Relaxed point defects in CsAlSe2 (C2/c)

Each is one defect in a periodic cell, named by the atoms that it adds and removes. Nearby atoms may have rearranged, and its site needn't be the most stable one. Unless it was free, the lattice is the bulk crystal's, which may come from another functional.

Al in place of one Se atom (Al17Cs16Se31, charge -1, atomic moments summing to 0.5 μB), relaxed in r2SCAN:
64
Lattice="0 -11.1124 0 -11.1126 0 0.0041 2.7759 0 -16.6753" pbc="T T T"
Se -3.492 -9.033 -15.306
Se 2.076 -3.464 -15.296
Se -0.715 -6.255 -15.216
Se -6.264 -0.697 -15.221
Cs 2.071 -9.042 -14.965
Cs -6.256 -6.256 -14.986
Cs -3.492 -3.479 -14.968
Cs -0.699 -0.689 -14.989
Al -4.851 -10.396 -13.831
Al -2.13 -7.674 -13.831
Al 0.708 -4.836 -13.834
Al -7.673 -2.105 -13.819
Se -6.297 -9.038 -12.515
Se -0.681 -9.036 -12.526
Se 2.074 -6.284 -12.534
Se -3.497 -6.232 -12.523
Se -6.231 -3.488 -12.525
Se -0.734 -3.464 -12.531
Se -3.474 -0.729 -12.534
Se 2.076 -0.664 -12.508
Al -2.12 -10.401 -11.207
Al -4.856 -7.676 -11.2
Al -7.677 -4.845 -11.206
Al 0.71 -2.11 -11.202
Cs -9.085 -8.989 -10.057
Cs -0.728 -6.234 -10.054
Cs -3.465 -3.498 -10.063
Cs -6.215 -0.744 -10.045
Se -6.259 -6.249 -9.813
Se -0.719 -0.71 -9.814
Se -3.476 -9.03 -9.738
Se -9.052 -3.493 -9.737
Al -7.652 -10.418 -7.022
Se 0.561 -7.509 -6.967
Se -4.735 -2.215 -6.969
Se -2.092 -4.861 -6.852
Cs -2.085 -10.422 -6.599
Cs -4.868 -7.638 -6.553
Cs -7.642 -4.868 -6.597
Cs 0.677 -2.094 -6.556
Al -9.129 -8.936 -5.611
Al -6.164 -0.789 -5.62
Al -0.717 -6.234 -5.431
Al -3.463 -3.491 -5.428
Se -4.835 -10.451 -4.176
Se 0.655 -10.389 -4.174
Se -7.679 -7.608 -4.167
Se -7.616 -2.119 -4.178
Se -2.142 -7.614 -4.107
Se -4.842 -4.914 -4.101
Se 0.656 -4.811 -4.097
Se -2.04 -2.117 -4.093
Al -0.69 -9.001 -2.827
Al -9.069 -6.265 -2.817
Al -6.23 -3.461 -2.824
Al -3.495 -0.726 -2.821
Cs -7.649 -10.424 -1.83
Cs -4.895 -7.669 -1.759
Cs -10.389 -2.05 -1.753
Cs -2.098 -4.872 -1.662
Se -2.092 -10.416 -1.412
Se -7.648 -4.86 -1.408
Se -10.436 -7.638 -1.344
Se -4.869 -2.091 -1.347

Al in place of one Se atom (Al17Cs16Se31, charge -3), loosely relaxed in r2SCAN:
64
Lattice="0 -11.1124 0 -11.1126 0 0.0041 2.7759 0 -16.6753" pbc="T T T"
Se -3.51 -9.003 -15.34
Se 2.058 -3.455 -15.337
Se -0.726 -6.237 -15.222
Se -6.262 -0.682 -15.226
Cs 2.084 -9.044 -14.957
Cs -6.245 -6.269 -14.986
Cs -3.481 -3.482 -14.955
Cs -0.694 -0.693 -14.994
Al -4.845 -10.373 -13.861
Al -2.144 -7.664 -13.856
Al 0.706 -4.816 -13.861
Al -7.678 -2.117 -13.861
Se -0.677 -9.022 -12.573
Se 2.07 -6.278 -12.575
Se -6.225 -3.494 -12.575
Se -3.46 -0.722 -12.586
Se -6.29 -9.041 -12.519
Se -3.484 -6.229 -12.505
Se -0.734 -3.474 -12.521
Se 2.084 -0.675 -12.534
Al -2.11 -10.393 -11.248
Al -4.851 -7.688 -11.19
Al -7.673 -4.841 -11.246
Al 0.726 -2.113 -11.208
Cs -9.136 -8.96 -10.093
Cs -6.162 -0.804 -10.086
Cs -0.706 -6.239 -9.988
Cs -3.469 -3.493 -9.986
Se -0.742 -0.719 -9.862
Se -3.428 -9.024 -9.76
Se -6.254 -6.227 -9.846
Se -9.045 -3.518 -9.768
Al -7.722 -10.482 -7.347
Se 0.618 -7.56 -6.913
Se -4.778 -2.152 -6.919
Se -2.093 -4.863 -6.818
Cs -2.044 -10.397 -6.539
Cs -5.011 -7.789 -6.541
Cs -7.628 -4.837 -6.537
Cs 0.728 -2.047 -6.509
Al -6.353 -0.597 -5.664
Al -8.94 -9.128 -5.648
Al -0.682 -6.271 -5.436
Al -3.499 -3.453 -5.434
Se -4.844 -10.443 -4.104
Se 0.666 -10.39 -4.085
Se -7.677 -7.616 -4.088
Se -2.137 -7.626 -4.095
Se -4.851 -4.906 -4.088
Se 0.665 -4.819 -4.08
Se -7.624 -2.102 -4.103
Se -2.051 -2.111 -4.068
Al -0.684 -8.998 -2.787
Al -9.069 -6.271 -2.78
Al -6.232 -3.447 -2.795
Al -3.508 -0.724 -2.787
Cs -7.639 -10.417 -1.838
Cs -4.89 -7.661 -1.79
Cs -10.391 -2.059 -1.782
Cs -2.102 -4.864 -1.701
Se -2.097 -10.418 -1.36
Se -7.649 -4.853 -1.36
Se -10.473 -7.597 -1.283
Se -4.835 -2.126 -1.288

Al in place of one Se atom (Al17Cs16Se31, charge +2, atomic moments summing to 0.3 μB), relaxed in r2SCAN:
64
Lattice="0 -11.1124 0 -11.1126 0 0.0041 2.7759 0 -16.6753" pbc="T T T"
Se -3.469 -9.035 -15.296
Se 2.082 -3.472 -15.307
Se -0.702 -6.251 -15.228
Se -6.25 -0.702 -15.219
Cs 2.058 -9.027 -14.934
Cs -6.263 -6.241 -14.938
Cs -3.48 -3.47 -14.896
Cs -0.702 -0.675 -14.925
Al -4.844 -10.394 -13.826
Al -2.105 -7.673 -13.832
Al 0.724 -4.84 -13.842
Al -7.673 -2.106 -13.829
Se -6.294 -9.032 -12.526
Se -0.671 -9.037 -12.515
Se 2.086 -6.28 -12.528
Se -3.494 -6.247 -12.546
Se -6.234 -3.477 -12.527
Se -0.706 -3.46 -12.546
Se -3.471 -0.711 -12.514
Se 2.083 -0.651 -12.533
Al -2.119 -10.383 -11.194
Al -4.853 -7.673 -11.218
Al -7.671 -4.835 -11.214
Al 0.715 -2.086 -11.23
Cs -3.418 -3.569 -10.308
Cs -9.036 -9.042 -10.147
Cs -0.68 -6.27 -10.123
Cs -6.232 -0.712 -10.103
Se -6.268 -6.263 -9.813
Se -0.688 -0.684 -9.813
Se -3.499 -9.019 -9.722
Se -9.032 -3.446 -9.749
Se -4.306 -2.119 -7.335
Se 0.735 -7.744 -6.873
Se -1.908 -4.952 -6.922
Cs -7.918 -5.058 -6.828
Cs 0.547 -2.113 -6.76
Cs -2.008 -10.316 -6.708
Cs -4.757 -7.402 -6.708
Al -3.133 -3.379 -5.664
Al -7.325 -10.863 -5.543
Al -5.681 -1.838 -5.481
Al -0.617 -6.334 -5.427
Al -9.105 -8.944 -5.233
Se -5.145 -4.222 -4.565
Se -4.99 -10.737 -4.52
Se -7.864 -1.948 -4.321
Se 0.674 -4.806 -4.151
Se -2.203 -7.572 -4.149
Se -7.567 -7.549 -4.057
Se -1.983 -2.047 -4.089
Se 0.595 -10.417 -4.029
Al -3.543 -0.716 -2.854
Al -0.785 -8.932 -2.797
Al -9.095 -6.211 -2.803
Al -6.415 -3.237 -2.754
Cs -4.892 -7.586 -1.62
Cs -2.121 -4.843 -1.635
Cs -10.466 -2.037 -1.584
Cs -7.748 -10.317 -1.544
Se -2.291 -10.317 -1.479
Se -10.489 -7.57 -1.361
Se -7.68 -4.747 -1.447
Se -5.003 -1.935 -1.381

Al in place of one Se atom (Al17Cs16Se31, charge +4, atomic moments summing to 0.4 μB), relaxed in r2SCAN:
64
Lattice="0 -11.1124 0 -11.1126 0 0.0041 2.7759 0 -16.6753" pbc="T T T"
Se -3.45 -9.018 -15.258
Se 2.089 -3.478 -15.329
Se -0.698 -6.248 -15.245
Se -6.261 -0.726 -15.188
Cs 2.058 -9.022 -14.888
Cs -6.261 -6.236 -14.906
Cs -3.473 -3.49 -14.883
Cs -0.682 -0.689 -14.909
Al 0.722 -4.834 -13.859
Al -4.837 -10.4 -13.808
Al -2.087 -7.643 -13.811
Al -7.687 -2.136 -13.816
Se 2.083 -6.277 -12.552
Se -0.715 -3.45 -12.572
Se -6.292 -9.02 -12.548
Se -0.661 -9.032 -12.523
Se -3.498 -6.222 -12.543
Se -6.23 -3.495 -12.531
Se -3.455 -0.729 -12.536
Se 2.072 -0.667 -12.546
Al -2.105 -10.395 -11.227
Al -4.853 -7.666 -11.239
Al -7.674 -4.848 -11.229
Al 0.713 -2.103 -11.244
Cs -3.443 -3.5 -10.278
Cs -9.034 -9.024 -10.242
Cs -0.721 -6.21 -10.239
Cs -6.255 -0.702 -10.212
Se -3.501 -9.043 -9.765
Se -6.274 -6.276 -9.825
Se -9.033 -3.463 -9.762
Se -0.684 -0.692 -9.827
Se 0.566 -7.498 -7.151
Se -4.7 -2.231 -7.16
Cs -2.068 -10.414 -6.885
Cs -4.705 -7.464 -6.871
Cs -7.638 -4.87 -6.882
Se -2.077 -4.863 -6.918
Cs 0.521 -2.239 -6.87
Al -0.729 -6.211 -5.509
Al -3.422 -3.518 -5.508
Al -9.557 -8.49 -5.381
Al -5.676 -1.261 -5.377
Al -7.633 -10.418 -4.6
Se -10.248 -10.448 -4.286
Se -5.039 -10.383 -4.306
Se -7.602 -7.807 -4.274
Se -7.67 -1.902 -4.316
Se -2.065 -7.721 -4.24
Se -10.336 -4.879 -4.228
Se -4.947 -4.831 -4.232
Se -2.111 -1.998 -4.224
Al -0.674 -8.986 -2.818
Al -9.07 -6.27 -2.806
Al -6.218 -3.443 -2.812
Al -3.501 -0.726 -2.806
Cs -4.836 -7.61 -1.553
Cs -2.093 -4.87 -1.61
Cs -10.439 -2.101 -1.561
Se -2.089 -10.408 -1.519
Se -7.645 -4.848 -1.515
Se -10.331 -7.731 -1.408
Se -4.977 -1.971 -1.413
Cs -7.678 -10.426 -1.179

Al in place of one Se atom (Al17Cs16Se31, charge -2, atomic moments summing to 0.2 μB), relaxed in r2SCAN:
64
Lattice="0 -11.1124 0 -11.1126 0 0.0041 2.7759 0 -16.6753" pbc="T T T"
Se -3.499 -9.014 -15.323
Se 2.058 -3.456 -15.314
Se -0.725 -6.244 -15.23
Se -6.271 -0.692 -15.231
Cs 2.074 -9.044 -14.971
Cs -6.248 -6.259 -14.998
Cs -3.488 -3.481 -14.97
Cs -0.689 -0.695 -14.998
Al -4.846 -10.391 -13.851
Al -2.137 -7.661 -13.843
Al 0.696 -4.828 -13.847
Al -7.679 -2.11 -13.837
Se -0.688 -9.034 -12.558
Se 2.072 -6.28 -12.571
Se -6.233 -3.509 -12.566
Se -3.454 -0.73 -12.581
Se -6.286 -9.032 -12.534
Se -3.489 -6.223 -12.516
Se -0.74 -3.471 -12.525
Se 2.073 -0.675 -12.523
Al -2.119 -10.404 -11.231
Al -4.851 -7.678 -11.202
Al -7.681 -4.851 -11.229
Al 0.713 -2.113 -11.2
Cs -9.117 -8.956 -10.115
Cs -6.172 -0.789 -10.101
Cs -0.718 -6.244 -9.99
Cs -3.468 -3.495 -9.991
Se -3.461 -9.034 -9.755
Se -6.256 -6.24 -9.833
Se -9.052 -3.516 -9.754
Se -0.736 -0.717 -9.836
Al -7.727 -10.489 -7.274
Se 0.629 -7.552 -6.916
Se -4.778 -2.149 -6.919
Se -2.09 -4.86 -6.833
Cs -2.052 -10.401 -6.561
Cs -7.624 -4.837 -6.556
Cs -5 -7.772 -6.545
Cs 0.724 -2.049 -6.538
Al -8.979 -9.077 -5.596
Al -6.306 -0.639 -5.608
Al -0.684 -6.26 -5.444
Al -3.488 -3.457 -5.44
Se -4.832 -10.436 -4.113
Se 0.663 -10.399 -4.109
Se -7.664 -7.605 -4.1
Se -2.134 -7.614 -4.105
Se -4.842 -4.905 -4.099
Se 0.661 -4.815 -4.086
Se -7.628 -2.108 -4.115
Se -2.044 -2.113 -4.082
Al -0.689 -8.998 -2.809
Al -9.062 -6.257 -2.793
Al -6.229 -3.457 -2.807
Al -3.488 -0.72 -2.799
Cs -7.642 -10.417 -1.822
Cs -4.882 -7.657 -1.77
Cs -10.394 -2.056 -1.759
Cs -2.096 -4.868 -1.699
Se -2.09 -10.409 -1.371
Se -7.644 -4.851 -1.367
Se -10.457 -7.611 -1.318
Se -4.845 -2.109 -1.321

Al in place of one Cs atom (Al17Cs15Se32, charge +2), relaxed in r2SCAN:
64
Lattice="0 -11.1124 0 -11.1126 0 0.0041 2.7759 0 -16.6753" pbc="T T T"
Se -3.466 -9.031 -15.387
Se 2.086 -3.472 -15.391
Cs 2.17 -8.94 -15.166
Se -0.698 -6.255 -15.224
Cs -3.606 -3.604 -15.181
Se -6.254 -0.696 -15.223
Cs -0.694 -0.691 -15.08
Al -4.805 -10.367 -13.952
Al 0.743 -4.803 -13.955
Al -2.137 -7.698 -13.945
Al -7.7 -2.133 -13.945
Se -6.255 -8.838 -12.582
Se -8.843 -6.252 -12.578
Al -6.257 -6.25 -12.593
Se -3.669 -6.251 -12.575
Se -6.256 -3.665 -12.572
Se -0.716 -8.934 -12.507
Se -0.683 -3.563 -12.526
Se -8.94 -0.712 -12.512
Se -3.569 -0.677 -12.515
Al -2.088 -10.42 -11.257
Al 0.687 -2.085 -11.267
Al -4.648 -7.862 -11.078
Al -7.868 -4.644 -11.073
Cs -9.119 -9.128 -9.995
Se -6.257 -6.254 -10.016
Cs -3.379 -3.385 -10
Cs -0.709 -6.242 -9.944
Cs -6.259 -0.686 -9.941
Se -0.698 -0.7 -9.873
Se -3.392 -9.119 -9.628
Se -9.128 -3.383 -9.628
Se 0.706 -7.64 -7.011
Se -4.843 -2.077 -6.997
Se -7.623 -10.398 -6.936
Se -2.093 -4.856 -6.938
Cs -7.631 -4.86 -6.571
Cs -2.063 -10.449 -6.544
Cs -4.861 -7.637 -6.533
Cs 0.671 -2.058 -6.521
Al -9.044 -9.001 -5.519
Al -0.672 -6.274 -5.535
Al -3.489 -3.447 -5.51
Al -6.217 -0.706 -5.522
Se -10.399 -10.434 -4.2
Se -4.866 -10.392 -4.192
Se -7.612 -7.639 -4.214
Se -2.106 -7.636 -4.224
Se -4.851 -4.882 -4.21
Se 0.69 -4.837 -4.233
Se -7.655 -2.067 -4.222
Se -2.062 -2.102 -4.173
Al -0.652 -8.982 -2.891
Al -9.057 -6.271 -2.896
Al -6.236 -3.452 -2.898
Al -3.499 -0.717 -2.869
Cs -7.665 -10.397 -1.8
Cs -4.879 -7.608 -1.824
Cs -2.062 -4.898 -1.802
Cs -10.384 -2.103 -1.824
Se -2.074 -10.403 -1.494
Se -7.65 -4.855 -1.527
Se -10.412 -7.62 -1.431
Se -4.878 -2.083 -1.416

Al in place of one Cs atom (Al17Cs15Se32, charge +1, atomic moments summing to 0.5 μB), loosely relaxed in r2SCAN:
64
Lattice="0 -11.1124 0 -11.1126 0 0.0041 2.7759 0 -16.6753" pbc="T T T"
Se -3.467 -9.032 -15.339
Se 2.084 -3.471 -15.342
Se -0.696 -6.254 -15.227
Se -6.253 -0.697 -15.225
Cs 2.243 -8.867 -15.099
Cs -3.674 -3.671 -15.118
Cs -0.69 -0.687 -15.063
Al -4.806 -10.395 -13.901
Al -2.109 -7.695 -13.898
Al 0.717 -4.805 -13.904
Al -7.698 -2.107 -13.897
Al -6.258 -6.248 -12.946
Se -6.24 -8.971 -12.51
Se -0.674 -8.992 -12.518
Se -3.533 -6.265 -12.504
Se -8.977 -6.238 -12.503
Se -6.269 -3.528 -12.497
Se -0.722 -3.503 -12.533
Se -8.997 -0.672 -12.521
Se -3.508 -0.719 -12.524
Al -2.079 -10.427 -11.242
Al 0.68 -2.075 -11.249
Al -4.683 -7.825 -11.118
Al -7.832 -4.677 -11.113
Se -6.257 -6.252 -10.055
Cs -9.083 -9.094 -10.028
Cs -0.705 -6.242 -9.994
Cs -3.412 -3.418 -10.031
Cs -6.256 -0.688 -9.99
Se -0.698 -0.698 -9.827
Se -3.405 -9.103 -9.654
Se -9.113 -3.397 -9.652
Se 0.699 -7.645 -7.004
Se -4.841 -2.073 -6.99
Se -7.624 -10.404 -6.932
Se -2.091 -4.851 -6.935
Cs -2.069 -10.448 -6.573
Cs -4.863 -7.636 -6.588
Cs -7.626 -4.861 -6.618
Cs 0.672 -2.061 -6.558
Al -9.045 -9.006 -5.52
Al -0.676 -6.273 -5.535
Al -3.488 -3.447 -5.507
Al -6.218 -0.707 -5.517
Se -10.404 -10.443 -4.207
Se -4.866 -10.387 -4.19
Se -7.606 -7.639 -4.225
Se -2.113 -7.639 -4.228
Se -4.851 -4.888 -4.212
Se 0.692 -4.83 -4.242
Se -7.663 -2.07 -4.225
Se -2.06 -2.1 -4.171
Al -0.656 -8.986 -2.901
Al -9.055 -6.271 -2.913
Al -6.238 -3.453 -2.905
Al -3.501 -0.717 -2.867
Cs -7.667 -10.395 -1.762
Cs -4.881 -7.61 -1.784
Cs -2.061 -4.896 -1.764
Cs -10.387 -2.103 -1.782
Se -2.073 -10.399 -1.498
Se -10.412 -7.619 -1.452
Se -7.652 -4.859 -1.541
Se -4.883 -2.09 -1.419
